Relaxed structures: P63/mmc PdTe(0001) on P63/m Nb3Te4(10-10)

5 cells of PdTe(0001) on 2 of Nb3Te4(10-10), with [1-100] along [0001]; the film is strained by +3.1% and +1.0% in the plane and −2.1% along its normal. The learned potential PET-MAD placed the film on the substrate, for up to three pairs of terminations. DFT then relaxed up to 6 Å on each side of the interface, with the rest of the substrate held and the rest of the film rigid, and the same atoms of each slab alone.

The interface (24 Nb, 25 Pd and 57 Te atoms), relaxed in r2SCAN+rVV10:
106
Lattice="-7.2964 0 0 -3.6482 -10.7519 0 0 0 44.8" pbc="T T F"
Te -8.206 -8.761 7.129
Te -4.557 -8.761 7.129
Te -6.383 -5.461 7.445
Te -2.735 -5.461 7.445
Te -6.384 -1.452 7.632
Te -2.735 -1.452 7.632
Nb -8.208 -3.443 8.364
Nb -4.559 -3.443 8.364
Nb -10.032 -9.395 9.096
Nb -6.384 -9.395 9.096
Nb -8.209 -6.931 9.21
Nb -4.561 -6.931 9.21
Nb -6.386 -2.319 10.325
Nb -2.738 -2.319 10.325
Te -4.559 -0.108 10.764
Te -0.911 -0.108 10.764
Te -8.211 -4.38 10.922
Te -4.563 -4.38 10.922
Te -6.383 -7.598 11.211
Te -2.735 -7.598 11.211
Nb -10.033 -10.085 12.909
Nb -6.384 -10.085 12.909
Te -6.384 -2.099 13.251
Te -2.736 -2.099 13.251
Te -8.208 -8.653 14.453
Te -4.56 -8.653 14.453
Nb -4.56 -0.667 14.795
Nb -0.912 -0.667 14.795
Te -8.208 -3.217 16.389
Te -4.56 -3.217 16.389
Te -6.384 -6.494 16.99
Te -2.736 -6.494 16.99
Te -6.384 0 16.956
Te -2.736 0 16.956
Nb -8.208 -8.547 17.459
Nb -4.56 -8.547 17.459
Nb -6.384 -3.838 18.401
Nb -2.736 -3.838 18.401
Nb -4.56 -1.538 18.614
Nb -0.912 -1.538 18.614
Nb -6.385 -7.582 19.562
Nb -2.722 -7.584 19.556
Te -8.195 -9.629 20.04
Te -4.557 -9.619 20.048
Te -8.197 -5.377 20.07
Te -4.57 -5.399 20.071
Te -6.368 -2.145 20.602
Te -2.753 -2.144 20.604
Nb -6.37 -4.681 22.23
Nb -2.756 -4.721 22.183
Te -2.688 -7.518 22.649
Te -6.38 -7.408 22.844
Te -8.233 -2.982 23.41
Te -4.526 -3.142 23.653
Nb -8.367 -5.745 24.131
Nb -4.302 -6.014 24.28
Pd -6.293 -4.389 25.222
Pd -5.068 -8.521 25.52
Pd -9.675 -7.643 25.531
Pd -5.25 -1.382 25.533
Pd -1.513 -3.231 25.913
Te -2.768 -0.687 26.344
Te -6.798 -6.799 26.407
Te -10.285 -9.973 26.489
Te -2.989 -5.247 26.674
Te -6.543 -2.789 27.36
Pd -5.213 -9.711 28.08
Pd -8.83 -7.061 28.169
Pd -5.328 -5.059 28.171
Pd -4.904 -0.633 28.199
Pd -1.748 -2.172 28.334
Te -7.586 -9.209 29.462
Te -4.02 -7.186 29.527
Te -7.633 -5.033 29.743
Te -3.977 -2.806 29.665
Te -0.335 -0.595 29.876
Pd -5.186 -9.279 31.003
Pd -8.834 -7.129 31.003
Pd -5.186 -4.979 31.003
Pd -1.538 -2.828 31.003
Pd -5.186 -0.678 31.003
Te -10.045 -9.278 32.4
Te -6.397 -7.128 32.4
Te -2.749 -4.977 32.4
Te -6.397 -2.827 32.4
Te -2.749 -0.677 32.4
Pd -5.197 -9.283 33.791
Pd -8.846 -7.133 33.791
Pd -5.197 -4.982 33.791
Pd -1.549 -2.832 33.791
Pd -5.197 -0.682 33.791
Te -7.625 -9.283 35.229
Te -3.977 -7.132 35.229
Te -7.625 -4.982 35.229
Te -3.977 -2.831 35.229
Te -0.329 -0.681 35.229
Pd -5.189 -9.286 36.622
Pd -8.837 -7.136 36.622
Pd -5.189 -4.986 36.622
Pd -1.541 -2.835 36.622
Pd -5.189 -0.685 36.622
Te -10.039 -9.286 37.834
Te -6.391 -7.135 37.834
Te -2.743 -4.985 37.834
Te -6.391 -2.834 37.834
Te -2.743 -0.684 37.834

The strained slab of P63/mmc PdTe(0001) alone (25 Pd and 25 Te atoms), relaxed in r2SCAN+rVV10:
50
Lattice="-7.2964 0 0 -3.6482 -10.7519 0 0 0 25.6" pbc="T T F"
Te -5.059 -9.312 6.742
Te -8.709 -7.162 6.743
Te -5.06 -5.011 6.743
Te -1.413 -2.861 6.743
Te -5.06 -0.71 6.742
Pd -7.507 -9.314 7.739
Pd -3.86 -7.164 7.739
Pd -7.509 -5.014 7.739
Pd -3.861 -2.863 7.738
Pd -7.508 -0.714 7.739
Pd -5.037 -9.334 9.322
Pd -8.686 -7.184 9.322
Pd -5.038 -5.033 9.322
Pd -1.39 -2.882 9.322
Pd -5.038 -0.731 9.322
Te -7.521 -9.312 10.477
Te -3.874 -7.162 10.477
Te -7.522 -5.011 10.477
Te -3.874 -2.86 10.477
Te -7.522 -0.711 10.477
Pd -5.206 -9.214 12.017
Pd -8.854 -7.064 12.017
Pd -5.206 -4.914 12.017
Pd -1.558 -2.763 12.017
Pd -5.206 -0.613 12.017
Te -10.065 -9.213 13.414
Te -6.417 -7.063 13.414
Te -2.769 -4.912 13.414
Te -6.417 -2.762 13.414
Te -2.769 -0.612 13.414
Pd -5.218 -9.218 14.805
Pd -8.866 -7.068 14.805
Pd -5.218 -4.918 14.805
Pd -1.569 -2.767 14.805
Pd -5.218 -0.617 14.805
Te -7.645 -9.218 16.243
Te -3.997 -7.067 16.243
Te -7.645 -4.917 16.243
Te -3.997 -2.766 16.243
Te -0.349 -0.616 16.243
Pd -5.209 -9.222 17.637
Pd -8.857 -7.071 17.637
Pd -5.209 -4.921 17.637
Pd -1.561 -2.77 17.637
Pd -5.209 -0.62 17.637
Te -10.059 -9.221 18.848
Te -6.411 -7.07 18.848
Te -2.763 -4.92 18.848
Te -6.411 -2.769 18.848
Te -2.763 -0.619 18.848

The interface (24 Nb, 25 Pd and 57 Te atoms), relaxed in r2SCAN+rVV10:
106
Lattice="-7.2964 0 0 -3.6482 -10.7519 0 0 0 44.8" pbc="T T F"
Te -8.206 -8.761 6.745
Te -4.557 -8.761 6.745
Te -6.383 -5.461 7.061
Te -2.735 -5.461 7.061
Te -6.384 -1.452 7.249
Te -2.735 -1.452 7.249
Nb -8.208 -3.443 7.981
Nb -4.559 -3.443 7.981
Nb -10.032 -9.395 8.713
Nb -6.384 -9.395 8.713
Nb -8.209 -6.931 8.826
Nb -4.561 -6.931 8.826
Nb -6.386 -2.319 9.942
Nb -2.738 -2.319 9.942
Te -4.559 -0.108 10.381
Te -0.911 -0.108 10.381
Te -8.211 -4.38 10.539
Te -4.563 -4.38 10.539
Te -6.383 -7.598 10.827
Te -2.735 -7.598 10.827
Nb -10.033 -10.085 12.526
Nb -6.384 -10.085 12.526
Te -6.384 -2.099 12.867
Te -2.736 -2.099 12.867
Te -8.208 -8.653 14.07
Te -4.56 -8.653 14.07
Nb -4.56 -0.667 14.411
Nb -0.912 -0.667 14.411
Te -8.208 -3.217 16.006
Te -4.56 -3.217 16.006
Te -6.384 -6.494 16.607
Te -2.736 -6.494 16.607
Te -6.384 0 16.572
Te -2.736 0 16.572
Nb -8.208 -8.547 17.076
Nb -4.56 -8.547 17.076
Nb -6.384 -3.838 18.018
Nb -2.736 -3.838 18.018
Nb -4.56 -1.538 18.23
Nb -0.912 -1.538 18.23
Nb -6.371 -7.587 19.157
Nb -2.758 -7.596 19.181
Te -8.228 -5.406 19.598
Te -8.215 -9.627 19.654
Te -4.56 -9.646 19.652
Te -4.537 -5.394 19.682
Te -6.379 -2.15 20.238
Te -2.738 -2.158 20.243
Nb -6.473 -4.74 21.691
Nb -2.624 -4.748 21.752
Te -6.442 -7.497 22.12
Te -2.802 -7.409 22.498
Te -8.207 -3.195 23.223
Te -4.543 -3.443 23.297
Nb -7.998 -5.894 23.747
Nb -4.987 -6.102 23.993
Te -6.327 -8.118 25.628
Te -10.093 -10.447 25.835
Te -2.72 -6.107 25.829
Te -6.587 -4.343 25.793
Te -2.863 -1.72 25.916
Pd -8.889 -8.304 27.012
Pd -5.21 -10.368 27.063
Pd -5.269 -6.197 27.149
Pd -1.715 -3.928 27.107
Pd -5.271 -1.75 27.119
Te -7.63 -10.339 28.481
Te -3.981 -8.288 28.506
Te -4.051 -3.902 28.509
Te -7.668 -1.8 28.468
Te -7.65 -6.108 28.606
Pd -5.221 -10.38 29.904
Pd -8.821 -8.257 29.886
Pd -5.198 -6.112 29.923
Pd -1.542 -3.946 29.914
Pd -5.241 -1.804 29.92
Te -10.054 -10.403 31.3
Te -6.406 -8.252 31.3
Te -2.758 -6.102 31.3
Te -6.406 -3.952 31.3
Te -2.758 -1.801 31.3
Pd -5.194 -10.403 32.696
Pd -8.842 -8.252 32.696
Pd -5.194 -6.102 32.696
Pd -1.546 -3.952 32.696
Pd -5.194 -1.801 32.696
Te -7.654 -10.424 34.16
Te -4.006 -8.274 34.16
Te -7.654 -6.123 34.16
Te -4.006 -3.973 34.16
Te -7.654 -1.823 34.16
Pd -5.167 -10.433 35.412
Pd -8.815 -8.283 35.412
Pd -5.167 -6.133 35.412
Pd -1.518 -3.982 35.412
Pd -5.167 -1.832 35.412
Te -3.557 -10.408 37.483
Te -7.205 -8.258 37.483
Te -3.557 -6.108 37.483
Te -7.205 -3.957 37.483
Te -3.557 -1.807 37.483
Pd -6.031 -10.408 38.055
Pd -9.679 -8.258 38.055
Pd -6.031 -6.107 38.055
Pd -2.382 -3.957 38.055
Pd -6.031 -1.806 38.055

The strained slab of P63/mmc PdTe(0001) alone (25 Pd and 25 Te atoms), relaxed in r2SCAN+rVV10:
50
Lattice="-7.2964 0 0 -3.6482 -10.7519 0 0 0 25.6" pbc="T T F"
Te -10.206 -10.434 6.726
Te -6.558 -8.281 6.725
Te -2.909 -6.131 6.726
Te -6.558 -3.982 6.726
Te -2.909 -1.831 6.726
Pd -5.352 -10.429 7.926
Pd -9 -8.28 7.925
Pd -5.351 -6.129 7.926
Pd -1.703 -3.978 7.926
Pd -5.352 -1.829 7.926
Te -7.741 -10.404 9.313
Te -4.093 -8.254 9.312
Te -7.741 -6.103 9.314
Te -4.093 -3.952 9.313
Te -7.741 -1.802 9.313
Pd -5.284 -10.409 10.743
Pd -8.93 -8.259 10.743
Pd -5.283 -6.107 10.743
Pd -1.633 -3.958 10.743
Pd -5.283 -1.807 10.743
Te -10.129 -10.403 12.132
Te -6.48 -8.252 12.132
Te -2.832 -6.102 12.132
Te -6.48 -3.951 12.132
Te -2.832 -1.801 12.132
Pd -5.269 -10.402 13.529
Pd -8.917 -8.252 13.529
Pd -5.269 -6.102 13.529
Pd -1.62 -3.951 13.529
Pd -5.269 -1.801 13.529
Te -7.729 -10.424 14.993
Te -4.08 -8.274 14.993
Te -7.729 -6.123 14.993
Te -4.08 -3.973 14.993
Te -7.729 -1.822 14.993
Pd -5.241 -10.433 16.244
Pd -8.889 -8.283 16.244
Pd -5.241 -6.132 16.244
Pd -1.593 -3.982 16.244
Pd -5.241 -1.832 16.244
Te -3.631 -10.408 18.316
Te -7.28 -8.258 18.316
Te -3.631 -6.107 18.316
Te -7.28 -3.957 18.316
Te -3.631 -1.807 18.316
Pd -6.105 -10.408 18.888
Pd -9.753 -8.257 18.888
Pd -6.105 -6.107 18.888
Pd -2.457 -3.957 18.888
Pd -6.105 -1.806 18.888

The interface (24 Nb, 25 Pd and 57 Te atoms), relaxed in r2SCAN+rVV10:
106
Lattice="-7.2964 0 0 -3.6482 -10.7519 0 0 0 44.8" pbc="T T F"
Te -6.383 -7.513 6.871
Te -2.735 -7.513 6.871
Nb -6.384 -4.837 6.867
Nb -2.736 -4.837 6.867
Te -8.21 -3.182 8.132
Te -4.562 -3.182 8.132
Nb -8.206 -6.046 8.505
Nb -4.558 -6.046 8.505
Te -8.21 -8.616 10.135
Te -4.562 -8.616 10.135
Te -6.383 -5.38 10.697
Te -2.735 -5.38 10.697
Te -6.384 -1.142 10.712
Te -2.736 -1.142 10.712
Nb -8.21 -3.181 11.195
Nb -4.562 -3.181 11.195
Nb -10.033 -9.214 12.143
Nb -6.384 -9.214 12.143
Nb -8.208 -6.914 12.355
Nb -4.56 -6.914 12.355
Nb -6.384 -2.205 13.297
Nb -2.736 -2.205 13.297
Te -8.208 -4.258 13.766
Te -4.56 -4.258 13.766
Te -4.56 0 13.801
Te -0.912 0 13.801
Te -6.384 -7.535 14.367
Te -2.736 -7.535 14.367
Nb -10.033 -10.085 15.962
Nb -6.384 -10.085 15.962
Te -6.384 -2.099 16.303
Te -2.736 -2.099 16.303
Te -8.208 -8.653 17.506
Te -4.56 -8.653 17.506
Nb -4.56 -0.667 17.847
Nb -0.912 -0.667 17.847
Te -8.207 -3.157 19.507
Te -4.565 -3.158 19.536
Te -6.397 -6.35 19.898
Te -6.385 -10.669 19.981
Te -10.031 -10.618 19.973
Te -2.741 -6.418 19.973
Nb -8.149 -8.448 20.487
Nb -4.633 -8.447 20.493
Nb -2.707 -3.887 21.501
Nb -6.41 -3.821 21.536
Nb -4.59 -1.345 21.621
Nb -0.873 -1.349 21.605
Nb -6.384 -7.295 22.487
Nb -2.765 -7.322 22.553
Te -8.31 -9.446 23.093
Te -4.538 -9.443 23.109
Te -8.215 -5.277 23.32
Te -4.575 -5.224 23.253
Te -2.714 -2.046 23.5
Te -6.371 -1.967 23.591
Pd -6.48 -8.689 24.869
Pd -4.242 -6.975 25.239
Pd -8.759 -6.938 25.412
Pd -5.767 -0.412 25.719
Pd -2.117 -2.458 25.96
Te -3.048 -8.851 26.695
Te -3.166 -0.183 26.691
Te -6.47 -6.991 26.929
Te -2.878 -4.911 26.862
Te -6.699 -2.663 26.992
Pd -5.355 -9.141 28.239
Pd -5.325 -4.8 28.153
Pd -8.982 -7.032 28.27
Pd -1.606 -2.899 28.45
Pd -5.287 -0.696 28.353
Te -0.487 -0.533 29.65
Te -7.792 -9.229 29.659
Te -4.095 -7.053 29.709
Te -4.104 -2.804 29.683
Te -7.686 -4.945 29.752
Pd -5.28 -9.215 31.099
Pd -8.929 -7.064 31.099
Pd -5.28 -4.914 31.099
Pd -1.632 -2.764 31.099
Pd -5.28 -0.613 31.099
Te -10.14 -9.214 32.496
Te -6.492 -7.063 32.496
Te -2.843 -4.913 32.496
Te -6.492 -2.763 32.496
Te -2.843 -0.612 32.496
Pd -5.292 -9.219 33.886
Pd -8.94 -7.068 33.886
Pd -5.292 -4.918 33.886
Pd -1.644 -2.768 33.886
Pd -5.292 -0.617 33.886
Te -7.719 -9.218 35.325
Te -4.071 -7.068 35.325
Te -7.719 -4.917 35.325
Te -4.071 -2.767 35.325
Te -0.423 -0.616 35.325
Pd -5.284 -9.222 36.718
Pd -8.932 -7.072 36.718
Pd -5.284 -4.921 36.718
Pd -1.635 -2.771 36.718
Pd -5.284 -0.62 36.718
Te -10.134 -9.221 37.93
Te -6.486 -7.071 37.93
Te -2.838 -4.92 37.93
Te -6.486 -2.77 37.93
Te -2.838 -0.62 37.93
